Trigonal YNiZn4 from first principles

YNiZn4 was derived from YPdAu4 (R3m; itself a constructed crystal) by replacing Au by Zn, then replacing Pd by Ni.

How was it computed?
We optimised the atoms and lattice with plane-wave r2SCAN in our DFT code, keeping the symmetry. For comparison we relaxed it with the hybrid HSE06 (our DFT code) and the machine-learned potential SevenNet-l3i5.

Computing times, on virtual CPUs of a shared AMD EPYC server
Method | k-points | One run
r2SCAN (our DFT code) | 9×9×9 | 69 s on 1 CPU
LAK (VASP) | 9×9×9 | not given
HSE06 (our DFT code) | 7×7×7 | 56 s on 4 CPUs
SevenNet-l3i5 | n/a | under 1 s on 1 CPU
PBEsol+DMFT (w2dynamics) | 10×10×10 | not given
One run is the wall time to compute the 6-atom cell from scratch, at fixed geometry with those k-points, plus any analysis of its bands, orbitals and charges, which differs between methods. DMFT's k-points and times are for primitive cells, which can have fewer atoms, and one run covers its bands and all the iterations of its loop.

The properties listed below are for a state with no moment on Ni. HSE06 tends to make a metal's bands too wide and its moments too large, so a GGA is often nearer to measurement. The density of states is a broadened average over interpolated bands, and can be 20% or more from the value at the Fermi level itself.

Where are the atoms?
The crystal is trigonal (R3m). Its primitive cell in extended XYZ format, in Å:
6
Lattice="2.5675 1.4823 4.0986 -2.5675 1.4823 4.0986 0 -2.9647 4.0986" pbc="T T T"
Y 0 0 12.293
Ni 0 0 7.715
Zn 0 0 3.17
Zn 1.268 -0.732 5.656
Zn -1.268 -0.732 5.656
Zn 0 1.464 5.656

What does the calculation predict?
Method | Formation energy (eV/atom) | Volume per atom (Å³) | Density of states at E_F (states/eV per atom) | Highest phonon at Γ (cm⁻¹)
r2SCAN | −0.265 | 15.60 | 0.51 | 275
HSE06 | −0.262 | 16.06 | 0.48 | 266
SevenNet-l3i5 | −0.319 | 16.25 | n/a | 282

It has no band gap in r2SCAN. It has none in HSE06 either. Dynamical mean-field theory (PBEsol+DMFT in w2dynamics; U = 8.5 eV and J = 0.93 eV on Ni d) describes the paramagnet at 600 K. Such results depend on U and J. The paramagnet is a Fermi liquid. It has a mass enhancement of 1.1 and no large unscreened d moment.

What is known of its stability?
At 0 K, r2SCAN finds no imaginary vibration at the zone centre, though PBEsol in our DFT code finds it unstable against strain.